Relaxed point defects in Fe2Co5Ge (Pbam)

Each is one defect in a periodic cell, named by the atoms that it adds and removes. Nearby atoms may have rearranged, and its site needn't be the most stable one. Unless it was free, the lattice is the bulk crystal's, which may come from another functional.

One Fe vacancy (Co60Fe23Ge12, net moment 162.4 μB), relaxed in r2SCAN:
95
Lattice="-9.7274 0 0 4.8637 9.5577 0 0 0 -11.7466" pbc="T T T"
Ge 0.089 4.712 -9.888
Ge -7.349 0.037 -9.786
Co -4.92 0.005 -9.789
Ge -2.492 0.007 -9.797
Co -0.05 0.041 -9.809
Co -7.973 2.433 -9.827
Co -5.527 2.432 -9.799
Co -3.098 2.404 -9.795
Co -0.676 2.391 -9.785
Co -7.243 4.788 -9.776
Ge -4.817 4.796 -9.798
Co -2.374 4.796 -9.799
Co -4.241 7.194 -9.795
Co -1.816 7.213 -9.787
Co 0.626 7.156 -9.79
Co 3.056 7.192 -9.794
Co -0.813 5.913 -7.869
Co -1.622 1.15 -7.837
Co -6.488 1.157 -7.834
Fe -4.105 1.245 -7.837
Fe -8.961 1.25 -7.832
Fe -6.432 3.574 -7.824
Fe -1.571 3.581 -7.829
Co -3.957 3.663 -7.835
Co 0.899 3.665 -7.839
Co -5.686 5.934 -7.831
Fe -3.202 6.027 -7.84
Fe 1.651 6.02 -7.83
Fe -0.877 8.345 -7.832
Co -3.353 8.446 -7.835
Co 1.511 8.435 -7.836
Fe 3.99 8.358 -7.839
Ge -7.348 0.017 -5.873
Co -4.917 0.013 -5.873
Ge -2.486 0.014 -5.873
Co -0.054 0.02 -5.873
Co -7.956 2.413 -5.873
Co -5.514 2.424 -5.873
Co -3.091 2.406 -5.873
Co -0.652 2.43 -5.873
Co -7.258 4.796 -5.873
Ge -4.824 4.8 -5.873
Co -2.394 4.798 -5.873
Ge 0.033 4.803 -5.873
Co -4.215 7.188 -5.873
Co -1.792 7.193 -5.873
Co 0.642 7.181 -5.873
Co 3.072 7.206 -5.873
Co -1.622 1.15 -3.91
Co -6.488 1.157 -3.912
Fe -4.105 1.245 -3.91
Fe -8.961 1.25 -3.915
Fe -6.432 3.574 -3.923
Fe -1.571 3.581 -3.918
Co -3.957 3.663 -3.911
Co 0.899 3.665 -3.908
Co -5.686 5.934 -3.915
Co -0.813 5.913 -3.877
Fe -3.202 6.027 -3.907
Fe 1.651 6.02 -3.917
Fe -0.877 8.345 -3.915
Co -3.353 8.446 -3.911
Co 1.511 8.435 -3.91
Fe 3.99 8.358 -3.907
Ge -7.349 0.037 -1.96
Co -4.92 0.005 -1.957
Co -3.098 2.404 -1.951
Co -0.676 2.391 -1.962
Co -7.243 4.788 -1.97
Co -4.241 7.194 -1.952
Co -1.816 7.213 -1.959
Co 0.626 7.156 -1.957
Co 3.056 7.192 -1.953
Ge -2.492 0.007 -1.949
Co -0.05 0.041 -1.938
Co -7.973 2.433 -1.92
Co -5.527 2.432 -1.947
Ge 0.089 4.712 -1.858
Ge -4.817 4.796 -1.949
Co -2.374 4.796 -1.948
Co -6.507 1.159 0
Fe -4.115 1.23 0
Co -1.618 1.154 0
Co -8.998 1.376 0
Fe -6.559 3.561 0
Fe -1.53 3.594 0
Co -3.95 3.65 0
Co -5.718 5.917 0
Co -0.842 5.948 0
Fe 1.627 5.954 0
Fe -3.23 6.06 0
Fe 3.986 8.35 0
Fe -0.895 8.357 0
Co 1.5 8.398 0
Co -3.359 8.506 0

One Co vacancy (Co59Fe24Ge12, net moment 163.4 μB), relaxed in r2SCAN:
95
Lattice="-9.7274 0 0 4.8637 9.5577 0 0 0 -11.7466" pbc="T T T"
Ge 0.088 4.698 -9.888
Ge -7.346 0.032 -9.789
Co -0.048 0.016 -9.796
Co -7.977 2.436 -9.802
Co -5.532 2.413 -9.797
Co -3.1 2.391 -9.793
Co -0.678 2.389 -9.767
Co -7.246 4.78 -9.776
Ge -4.818 4.78 -9.798
Co -2.373 4.782 -9.797
Co 0.635 7.144 -9.792
Co -4.228 7.18 -9.795
Co -1.807 7.197 -9.787
Co 3.066 7.178 -9.793
Co -0.05 9.549 -9.789
Ge 2.383 9.556 -9.797
Co -0.807 5.906 -7.87
Co -6.493 1.148 -7.832
Co -1.628 1.14 -7.831
Fe -8.967 1.239 -7.828
Fe -4.11 1.233 -7.835
Fe -6.423 3.569 -7.821
Co -3.951 3.65 -7.835
Fe -1.563 3.574 -7.827
Co 0.905 3.662 -7.825
Co -5.678 5.924 -7.833
Fe -3.194 6.016 -7.838
Fe 1.659 6.013 -7.829
Fe -0.881 8.338 -7.833
Fe 3.985 8.347 -7.836
Co -3.356 8.435 -7.836
Co 1.507 8.425 -7.839
Ge -7.353 0.006 -5.873
Co -4.923 0.005 -5.873
Ge -2.493 0.001 -5.873
Co -0.06 0.01 -5.873
Co -7.953 2.409 -5.873
Co -5.513 2.415 -5.873
Co -3.091 2.395 -5.873
Co -0.651 2.418 -5.873
Co -7.25 4.789 -5.873
Ge -4.818 4.791 -5.873
Co -2.39 4.787 -5.873
Ge 0.035 4.802 -5.873
Co -4.215 7.178 -5.873
Co -1.791 7.185 -5.873
Co 0.643 7.176 -5.873
Co 3.072 7.195 -5.873
Co -6.493 1.148 -3.915
Co -1.628 1.14 -3.916
Fe -8.967 1.239 -3.918
Fe -4.11 1.233 -3.911
Fe -6.423 3.569 -3.925
Co -3.951 3.65 -3.911
Fe -1.563 3.574 -3.92
Co 0.905 3.662 -3.921
Co -5.678 5.924 -3.914
Co -0.807 5.906 -3.877
Fe -3.194 6.016 -3.908
Fe 1.659 6.013 -3.918
Fe -0.881 8.338 -3.914
Fe 3.985 8.347 -3.911
Co -3.356 8.435 -3.91
Co 1.507 8.425 -3.908
Ge -7.346 0.032 -1.957
Co -0.048 0.016 -1.95
Co -3.1 2.391 -1.954
Co -0.678 2.389 -1.979
Co -7.246 4.78 -1.971
Co -2.373 4.782 -1.95
Co 0.635 7.144 -1.954
Co -4.228 7.18 -1.952
Co -1.807 7.197 -1.959
Co 3.066 7.178 -1.953
Co -0.05 9.549 -1.958
Co -7.977 2.436 -1.944
Co -5.532 2.413 -1.95
Ge 0.088 4.698 -1.858
Ge -4.818 4.78 -1.949
Ge 2.383 9.556 -1.949
Co -6.471 1.15 0
Fe -4.084 1.205 0
Co -1.595 1.15 0
Fe -8.94 1.298 0
Fe -6.565 3.546 0
Co -3.957 3.628 0
Fe -1.533 3.575 0
Co -5.722 5.903 0
Co -0.853 5.934 0
Fe 1.621 5.943 0
Fe -3.237 6.021 0
Fe -0.874 8.34 0
Fe 4.008 8.339 0
Co 1.519 8.384 0
Co -3.339 8.458 0

One Ge vacancy (Co60Fe24Ge11, net moment 166.2 μB), relaxed in r2SCAN:
95
Lattice="-9.7274 0 0 4.8637 9.5577 0 0 0 -11.7466" pbc="T T T"
Co -6.444 1.15 -11.745
Fe -4.057 1.204 -11.744
Fe -8.921 1.323 -11.737
Fe -6.611 3.539 -11.742
Co -3.981 3.631 -11.745
Co -0.852 5.908 -11.716
Fe 4.038 8.34 -11.743
Co 1.546 8.383 -11.745
Co -3.312 8.46 -11.741
Ge -7.312 0.026 -9.791
Co -0.015 0.034 -9.796
Co -7.959 2.446 -9.801
Co -5.521 2.41 -9.798
Co -3.083 2.382 -9.796
Co -0.644 2.445 -9.781
Co 0.047 4.733 -9.844
Ge -4.847 4.778 -9.801
Co -2.374 4.771 -9.799
Co 2.408 4.792 -9.78
Co -1.78 7.15 -9.793
Co 0.652 7.112 -9.795
Co -4.216 7.173 -9.795
Co 3.073 7.173 -9.796
Co -0.016 9.538 -9.789
Ge 2.416 9.555 -9.797
Co -0.813 5.877 -7.896
Co -6.451 1.137 -7.835
Co -1.586 1.141 -7.837
Fe -8.922 1.246 -7.832
Fe -4.068 1.231 -7.841
Fe -6.46 3.556 -7.828
Fe -1.601 3.559 -7.829
Co -3.981 3.654 -7.841
Co 0.871 3.673 -7.846
Co -5.693 5.917 -7.837
Fe -3.21 6.013 -7.834
Fe 1.65 6.016 -7.826
Fe -0.848 8.319 -7.833
Fe 4.02 8.343 -7.841
Co -3.321 8.433 -7.843
Co 1.541 8.424 -7.842
Ge -7.321 0.003 -5.877
Co -4.89 0 -5.878
Ge -2.46 0.001 -5.879
Co -0.025 0.012 -5.879
Co -7.947 2.393 -5.872
Co -5.511 2.409 -5.878
Co -3.083 2.386 -5.875
Co -0.646 2.416 -5.876
Co -7.267 4.787 -5.877
Ge -4.835 4.787 -5.875
Co -2.402 4.788 -5.877
Ge 0.021 4.797 -5.867
Co -4.209 7.17 -5.875
Co -1.786 7.186 -5.867
Co 0.643 7.161 -5.879
Co 3.079 7.194 -5.874
Co -6.465 1.144 -3.914
Co -1.6 1.137 -3.919
Fe -8.94 1.236 -3.917
Fe -4.084 1.23 -3.914
Fe -6.437 3.565 -3.929
Co -3.964 3.649 -3.914
Fe -1.578 3.571 -3.922
Co 0.893 3.661 -3.922
Co -5.69 5.923 -3.916
Co -0.817 5.901 -3.872
Fe -3.206 6.016 -3.908
Fe 1.647 6.013 -3.921
Fe -0.852 8.333 -3.914
Fe 4.017 8.345 -3.913
Co -3.327 8.436 -3.91
Co 1.536 8.426 -3.911
Ge -7.321 0.028 -1.954
Co -3.099 2.388 -1.957
Co -0.678 2.381 -1.984
Co -7.256 4.781 -1.976
Ge -4.83 4.778 -1.951
Co 0.639 7.134 -1.952
Co -4.221 7.173 -1.952
Co -1.796 7.194 -1.954
Co 3.074 7.177 -1.956
Co -0.022 9.547 -1.956
Ge 2.41 9.556 -1.95
Co -0.021 0.019 -1.946
Co -7.971 2.432 -1.949
Co -5.531 2.411 -1.949
Ge 0.08 4.686 -1.852
Co -2.385 4.779 -1.949
Co -1.575 1.149 0.001
Fe -1.552 3.564 -0.002
Co -5.733 5.9 0.001
Fe 1.613 5.945 -0.011
Fe -3.25 6.016 -0.006
Fe -0.845 8.335 -0.001
